Relaxed structures: P63mc ZnS(0001)B [4H polytype] on F-43m GaP(111)A

4 cells of ZnS(0001)B on 4 of GaP(111)A, with [2-1-10] along [10-1]; the film is strained by +1.2% and +1.2% in the plane and −0.7% along its normal. The learned potential PET-MAD placed the film on the substrate, for up to three pairs of terminations. DFT then relaxed up to 6 Å on each side of the interface, with the rest of the substrate held and the rest of the film rigid, and the same atoms of each slab alone.

The interface (32 Ga, 32 P, 32 S and 32 Zn atoms), relaxed in r2SCAN+rVV10:
128
Lattice="7.6854 0 0 3.8427 6.6558 0 0 0 64" pbc="T T F"
P 1.968 1.134 7.263
P 5.723 1.132 7.261
P 3.847 4.384 7.259
Ga 7.689 1.789 8.278
Ga 3.846 2.219 8.257
Ga 5.399 5.758 8.273
Ga 9.983 5.757 8.277
P 3.846 2.219 10.617
P 7.688 2.243 10.598
P 5.787 5.536 10.596
P 9.59 5.536 10.596
Ga 0.003 0.001 11.388
Ga 3.846 0.019 11.383
Ga 1.941 3.321 11.384
Ga 5.75 3.321 11.384
P 0 0 13.745
P 3.843 0 13.745
P 1.921 3.328 13.745
P 5.764 3.328 13.745
Ga 1.921 1.109 14.529
Ga 5.764 1.109 14.529
Ga 3.843 4.437 14.529
Ga 7.685 4.437 14.529
P 1.921 1.109 16.882
P 5.764 1.109 16.882
P 3.843 4.437 16.882
P 7.685 4.437 16.882
Ga 3.843 2.219 17.667
Ga 7.685 2.219 17.667
Ga 5.764 5.546 17.667
Ga 9.607 5.546 17.667
P 3.843 2.219 20.02
P 7.685 2.219 20.02
P 5.764 5.546 20.02
P 9.607 5.546 20.02
Ga 0 0 20.804
Ga 3.843 0 20.804
Ga 1.921 3.328 20.804
Ga 5.764 3.328 20.804
P 0 0 23.158
P 3.843 0 23.158
P 1.921 3.328 23.158
P 5.764 3.328 23.158
Ga 1.921 1.109 23.942
Ga 5.764 1.109 23.942
Ga 3.843 4.437 23.942
Ga 7.685 4.437 23.942
P 1.919 1.108 26.297
P 5.762 1.108 26.297
P 3.84 4.436 26.297
P 7.683 4.436 26.283
Ga 3.84 2.217 27.082
Ga 7.683 2.223 27.073
Ga 5.767 5.541 27.073
Ga 9.598 5.541 27.073
P 3.838 2.215 29.448
P 7.681 2.208 29.422
P 5.753 5.547 29.422
P 9.609 5.547 29.422
Ga 5.77 3.33 30.184
Ga 9.591 3.331 30.184
Ga 7.681 6.639 30.184
Ga 11.523 6.652 30.242
S 3.837 0.004 32.506
S 1.924 3.317 32.505
S 5.75 3.317 32.505
P 11.522 6.65 32.514
Zn 1.856 1.069 33.255
Zn 5.817 1.069 33.255
Zn 7.679 4.431 33.256
Zn 3.837 4.5 33.255
S 1.925 1.105 35.593
S 5.748 1.105 35.593
S 3.837 4.416 35.593
S 7.679 4.427 35.578
Zn 1.92 3.314 36.34
Zn 5.753 3.315 36.34
Zn 3.837 6.646 36.328
Zn 7.68 6.651 36.341
S 1.916 3.316 38.666
S 5.759 3.316 38.666
S 3.838 6.644 38.666
S 7.68 6.644 38.666
Zn 3.838 2.207 39.421
Zn 7.681 2.207 39.421
Zn 5.759 5.535 39.421
Zn 9.602 5.535 39.421
S 3.838 2.207 41.755
S 7.681 2.207 41.755
S 5.759 5.535 41.755
S 9.602 5.535 41.755
Zn 1.916 3.315 42.507
Zn 5.759 3.315 42.507
Zn 3.838 6.643 42.507
Zn 7.68 6.643 42.507
S 5.758 3.318 44.835
S 9.6 3.318 44.835
S 7.679 6.646 44.835
S 11.522 6.646 44.835
Zn 1.915 1.099 45.587
Zn 5.757 1.099 45.587
Zn 3.836 4.427 45.587
Zn 7.679 4.427 45.587
S 1.914 1.099 47.923
S 5.757 1.099 47.923
S 3.836 4.427 47.923
S 7.678 4.427 47.923
Zn 5.757 3.318 48.675
Zn 9.6 3.318 48.675
Zn 7.679 6.646 48.675
Zn 11.521 6.646 48.675
S 5.71 3.347 50.971
S 9.611 3.351 50.998
S 11.496 6.619 50.999
S 7.747 6.605 51.052
Zn 7.668 2.214 51.584
Zn 3.8 2.185 51.734
Zn 5.757 5.581 51.736
Zn 9.669 5.494 52.002
S 7.602 2.259 53.842
S 3.772 2.195 54.092
S 5.737 5.599 54.097
Zn 5.708 3.344 54.167
S 9.755 5.451 54.418
Zn 7.783 6.587 54.447
Zn 0.191 0.322 55.173
Zn 9.417 3.021 55.164
S 1.294 1.488 56.758

The strained slab of P63mc ZnS(0001)B [4H polytype] alone (32 S and 32 Zn atoms), relaxed in r2SCAN+rVV10:
64
Lattice="7.6854 0 0 3.8427 6.6558 0 0 0 38.4" pbc="T T F"
S 5.796 3.336 7.012
S 9.559 3.337 7.012
S 7.677 6.595 7.012
Zn 2.328 1.335 7.928
Zn 5.342 1.334 7.928
Zn 3.835 3.943 7.928
Zn 7.677 4.423 7.895
S 1.911 1.089 10.201
S 5.762 1.088 10.2
S 3.837 4.423 10.201
S 7.679 4.419 10.242
Zn 5.771 3.316 10.964
Zn 9.588 3.317 10.965
Zn 3.836 6.637 10.954
Zn 7.679 6.623 10.964
S 1.919 3.302 13.29
S 5.762 3.302 13.29
S 3.841 6.63 13.29
S 7.684 6.63 13.29
Zn 3.841 2.193 14.045
Zn 7.684 2.193 14.045
Zn 5.763 5.521 14.045
Zn 9.605 5.521 14.045
S 3.841 2.193 16.379
S 7.684 2.193 16.379
S 5.762 5.521 16.379
S 9.605 5.521 16.379
Zn 1.919 3.302 17.131
Zn 5.762 3.302 17.131
Zn 3.841 6.63 17.131
Zn 7.683 6.63 17.131
S 1.918 3.304 19.458
S 5.761 3.304 19.458
S 3.839 6.632 19.458
S 7.682 6.632 19.458
Zn 1.918 1.085 20.211
Zn 5.76 1.085 20.211
Zn 3.839 4.413 20.211
Zn 7.682 4.413 20.211
S 1.917 1.086 22.546
S 5.76 1.086 22.546
S 3.839 4.413 22.546
S 7.682 4.413 22.546
Zn 1.918 3.305 23.299
Zn 5.761 3.305 23.299
Zn 3.839 6.633 23.299
Zn 7.682 6.633 23.299
S 1.929 3.337 25.622
S 5.713 3.333 25.595
S 3.814 6.605 25.623
S 7.75 6.591 25.675
Zn 7.671 2.201 26.207
Zn 3.803 2.171 26.358
Zn 5.76 5.567 26.36
Zn 9.673 5.481 26.625
S 7.605 2.245 28.465
S 3.775 2.181 28.715
S 5.74 5.585 28.72
Zn 5.711 3.33 28.79
S 9.758 5.438 29.041
Zn 7.786 6.573 29.071
Zn 0.195 0.308 29.796
Zn 9.42 3.007 29.788
S 1.297 1.474 31.381

The interface (32 Ga, 32 P, 32 S and 32 Zn atoms), relaxed in r2SCAN+rVV10:
128
Lattice="7.6854 0 0 3.8427 6.6558 0 0 0 64" pbc="T T F"
P 1.968 1.134 7.279
P 5.723 1.132 7.277
P 3.847 4.384 7.274
Ga 7.689 1.789 8.294
Ga 3.846 2.219 8.273
Ga 5.399 5.758 8.289
Ga 9.983 5.757 8.292
P 3.846 2.219 10.632
P 7.688 2.243 10.614
P 5.787 5.536 10.612
P 9.59 5.536 10.612
Ga 0.003 0.001 11.404
Ga 3.846 0.019 11.399
Ga 1.941 3.321 11.399
Ga 5.75 3.321 11.399
P 0 0 13.761
P 3.843 0 13.761
P 1.921 3.328 13.761
P 5.764 3.328 13.761
Ga 1.921 1.109 14.545
Ga 5.764 1.109 14.545
Ga 3.843 4.437 14.545
Ga 7.685 4.437 14.545
P 1.921 1.109 16.898
P 5.764 1.109 16.898
P 3.843 4.437 16.898
P 7.685 4.437 16.898
Ga 3.843 2.219 17.683
Ga 7.685 2.219 17.683
Ga 5.764 5.546 17.683
Ga 9.607 5.546 17.683
P 3.843 2.219 20.036
P 7.685 2.219 20.036
P 5.764 5.546 20.036
P 9.607 5.546 20.036
Ga 0 0 20.82
Ga 3.843 0 20.82
Ga 1.921 3.328 20.82
Ga 5.764 3.328 20.82
P 0 0 23.173
P 3.843 0 23.173
P 1.921 3.328 23.173
P 5.764 3.328 23.173
Ga 1.921 1.109 23.958
Ga 5.764 1.109 23.958
Ga 3.843 4.437 23.958
Ga 7.685 4.437 23.958
P 1.92 1.11 26.313
P 5.762 1.11 26.313
P 3.841 4.438 26.313
P 7.684 4.438 26.299
Ga 3.841 2.22 27.097
Ga 7.684 2.226 27.089
Ga 5.768 5.544 27.089
Ga 9.599 5.544 27.089
P 7.683 2.212 29.438
P 5.754 5.552 29.438
P 9.611 5.553 29.438
P 3.84 2.22 29.463
Ga 5.773 3.336 30.2
Ga 9.593 3.336 30.2
Ga 7.683 6.645 30.2
Ga 7.683 0.002 30.26
S 3.84 0.011 32.521
P 7.683 0.001 32.533
S 1.927 3.324 32.521
S 5.752 3.324 32.521
Zn 1.86 1.077 33.266
Zn 5.82 1.077 33.266
Zn 7.682 4.438 33.266
Zn 3.84 4.506 33.266
S 1.933 1.116 35.599
S 5.749 1.116 35.599
S 3.841 4.421 35.599
S 7.683 4.437 35.582
Zn 7.684 2.208 36.343
Zn 5.753 5.551 36.343
Zn 9.613 5.551 36.343
Zn 3.841 2.218 36.359
S 3.842 2.217 38.681
S 7.684 2.217 38.681
S 5.763 5.545 38.681
S 9.606 5.545 38.681
Zn 1.92 1.109 39.432
Zn 5.763 1.109 39.432
Zn 3.841 4.436 39.432
Zn 7.684 4.436 39.432
S 1.919 1.106 41.76
S 5.761 1.106 41.76
S 3.84 4.434 41.76
S 7.683 4.434 41.76
Zn 5.761 3.325 42.513
Zn 9.604 3.325 42.513
Zn 7.682 6.653 42.513
Zn 11.525 6.653 42.513
S 5.761 3.325 44.848
S 9.603 3.325 44.848
S 7.682 6.653 44.848
S 11.525 6.653 44.848
Zn 1.918 1.106 45.601
Zn 5.761 1.106 45.601
Zn 3.84 4.434 45.601
Zn 7.683 4.434 45.601
S 1.92 1.108 47.928
S 5.763 1.108 47.928
S 3.841 4.436 47.928
S 7.684 4.436 47.928
Zn 3.842 2.217 48.682
Zn 7.684 2.217 48.682
Zn 5.763 5.545 48.682
Zn 9.606 5.545 48.682
S 3.883 2.147 51.021
S 7.679 2.215 51.043
S 5.752 5.535 50.986
S 9.569 5.612 51.019
Zn 3.799 4.407 51.579
Zn 1.921 1.088 51.739
Zn 7.67 4.445 51.741
Zn 5.817 1.138 52.006
S 3.749 4.376 53.84
S 1.894 1.043 54.093
S 7.617 4.444 54.094
Zn 9.549 3.293 54.201
S 5.899 1.183 54.429
Zn 3.925 0.049 54.482
Zn 5.567 3.623 55.16
Zn 4.008 6.325 55.161
S 5.135 5.176 56.744

The strained slab of P63mc ZnS(0001)B [4H polytype] alone (32 S and 32 Zn atoms), relaxed in r2SCAN+rVV10:
64
Lattice="7.6854 0 0 3.8427 6.6558 0 0 0 38.4" pbc="T T F"
S 5.803 3.352 7.025
S 9.57 3.352 7.025
S 7.687 6.614 7.024
Zn 2.338 1.351 7.941
Zn 5.35 1.351 7.942
Zn 3.844 3.96 7.942
Zn 7.687 4.439 7.891
S 1.905 1.098 10.205
S 5.782 1.099 10.205
S 7.686 4.436 10.236
S 3.844 4.456 10.206
Zn 3.843 2.217 10.985
Zn 7.686 2.239 10.965
Zn 5.784 5.534 10.965
Zn 9.589 5.535 10.965
S 3.845 2.214 13.302
S 7.687 2.214 13.302
S 5.766 5.542 13.302
S 9.609 5.542 13.302
Zn 1.923 1.105 14.053
Zn 5.766 1.105 14.053
Zn 3.844 4.433 14.053
Zn 7.687 4.433 14.053
S 1.921 1.103 16.381
S 5.764 1.103 16.381
S 3.843 4.431 16.381
S 7.685 4.431 16.381
Zn 1.921 3.322 17.134
Zn 5.764 3.322 17.134
Zn 3.843 6.65 17.134
Zn 7.685 6.65 17.134
S 1.921 3.321 19.469
S 5.764 3.321 19.469
S 3.842 6.649 19.469
S 7.685 6.649 19.469
Zn 1.921 1.102 20.222
Zn 5.764 1.102 20.222
Zn 3.843 4.43 20.222
Zn 7.685 4.43 20.222
S 1.923 1.105 22.549
S 5.766 1.105 22.549
S 3.844 4.433 22.549
S 7.687 4.433 22.549
Zn 3.845 2.214 23.303
Zn 7.687 2.214 23.303
Zn 5.766 5.542 23.303
Zn 9.609 5.542 23.303
S 3.886 2.143 25.642
S 5.754 5.532 25.607
S 9.572 5.609 25.64
S 7.681 2.211 25.664
Zn 3.802 4.404 26.2
Zn 1.924 1.084 26.36
Zn 7.672 4.442 26.362
Zn 5.82 1.135 26.627
S 3.752 4.373 28.461
S 1.897 1.04 28.714
S 7.62 4.441 28.715
Zn 9.552 3.29 28.822
S 5.902 1.18 29.05
Zn 3.928 0.045 29.103
Zn 5.57 3.62 29.781
Zn 4.011 6.322 29.782
S 5.138 5.172 31.365

The interface (32 Ga, 32 P, 32 S and 32 Zn atoms), relaxed in r2SCAN+rVV10:
128
Lattice="7.6854 0 0 3.8427 6.6558 0 0 0 64" pbc="T T F"
Ga 1.923 3.33 6.895
P 5.766 1.111 7.87
P 1.926 1.244 8.06
P 3.729 4.374 8.06
P 7.8 4.372 8.059
Ga 5.764 5.55 8.397
Ga 3.981 2.145 8.925
Ga 7.555 2.142 8.922
Ga 9.608 5.703 8.924
P 5.77 5.548 10.962
P 7.681 2.215 11.249
P 9.611 5.558 11.249
P 3.853 2.216 11.25
Ga 5.767 3.366 11.944
Ga 3.88 6.639 11.946
Ga 7.657 6.64 11.946
Ga 1.923 3.331 11.96
P 0 0 14.313
P 3.843 0 14.313
P 1.921 3.328 14.313
P 5.764 3.328 14.313
Ga 1.921 1.109 15.097
Ga 5.764 1.109 15.097
Ga 3.843 4.437 15.097
Ga 7.685 4.437 15.097
P 1.921 1.109 17.45
P 5.764 1.109 17.45
P 3.843 4.437 17.45
P 7.685 4.437 17.45
Ga 3.843 2.219 18.235
Ga 7.685 2.219 18.235
Ga 5.764 5.546 18.235
Ga 9.607 5.546 18.235
P 3.843 2.219 20.588
P 7.685 2.219 20.588
P 5.764 5.546 20.588
P 9.607 5.546 20.588
Ga 0 0 21.372
Ga 3.843 0 21.372
Ga 1.921 3.328 21.372
Ga 5.764 3.328 21.372
P 0 0 23.726
P 3.843 0 23.726
P 1.921 3.328 23.726
P 5.764 3.328 23.726
Ga 1.921 1.109 24.51
Ga 5.764 1.109 24.51
Ga 3.843 4.437 24.51
Ga 7.685 4.437 24.51
P 7.686 4.377 26.82
P 1.932 1.115 26.852
P 5.754 1.115 26.852
P 3.844 4.493 26.947
Ga 3.843 2.23 27.622
Ga 7.686 2.172 27.688
Ga 5.847 5.569 27.654
Ga 9.525 5.568 27.654
P 7.685 1.736 29.971
P 3.843 2.374 29.967
P 6.564 5.426 29.97
P 8.806 5.426 29.969
Ga 5.978 3.198 30.543
Ga 9.393 3.198 30.543
Ga 3.844 0.399 31.346
S 3.845 6.412 32.719
S 1.884 3.082 32.937
S 5.806 3.081 32.937
Zn 3.845 1.719 33.427
Zn 7.688 1.877 33.643
Zn 5.418 5.174 33.713
Zn 9.955 5.177 33.712
S 3.847 1.879 35.829
S 7.689 1.904 35.977
S 5.773 5.24 35.978
S 9.606 5.239 35.978
Zn 1.947 2.985 36.676
Zn 5.746 2.985 36.676
Zn 3.846 6.36 36.708
Zn 7.689 6.38 36.691
S 1.925 3.005 39.018
S 5.768 3.005 39.018
S 3.847 6.333 39.018
S 7.69 6.333 39.018
Zn 1.926 0.786 39.772
Zn 5.769 0.786 39.772
Zn 3.847 4.114 39.772
Zn 7.69 4.114 39.772
S 1.926 0.786 42.106
S 5.769 0.786 42.106
S 3.847 4.114 42.106
S 7.69 4.114 42.106
Zn 1.925 3.005 42.858
Zn 5.768 3.005 42.858
Zn 3.847 6.333 42.858
Zn 7.689 6.333 42.858
S 1.924 3.003 45.186
S 5.767 3.003 45.186
S 3.845 6.33 45.186
S 7.688 6.33 45.186
Zn 3.845 1.894 45.939
Zn 7.688 1.894 45.939
Zn 5.766 5.222 45.939
Zn 9.609 5.222 45.939
S 3.845 1.893 48.274
S 7.688 1.893 48.274
S 5.766 5.221 48.274
S 9.609 5.221 48.274
Zn 1.924 3.002 49.027
Zn 5.767 3.002 49.027
Zn 3.845 6.33 49.027
Zn 7.688 6.33 49.027
S 1.935 2.97 51.35
S 5.719 2.974 51.323
S 3.913 6.372 51.403
S 7.662 6.358 51.35
Zn 7.678 4.106 51.935
Zn 5.766 0.74 52.088
Zn 3.809 4.136 52.086
Zn 1.993 0.826 52.353
S 7.611 4.062 54.193
S 5.747 0.722 54.448
S 3.781 4.126 54.443
Zn 5.717 2.976 54.518
S 2.079 0.869 54.769
Zn 3.95 6.389 54.799
Zn 9.427 3.3 55.516
Zn 7.886 5.998 55.524
S 8.989 4.832 57.109
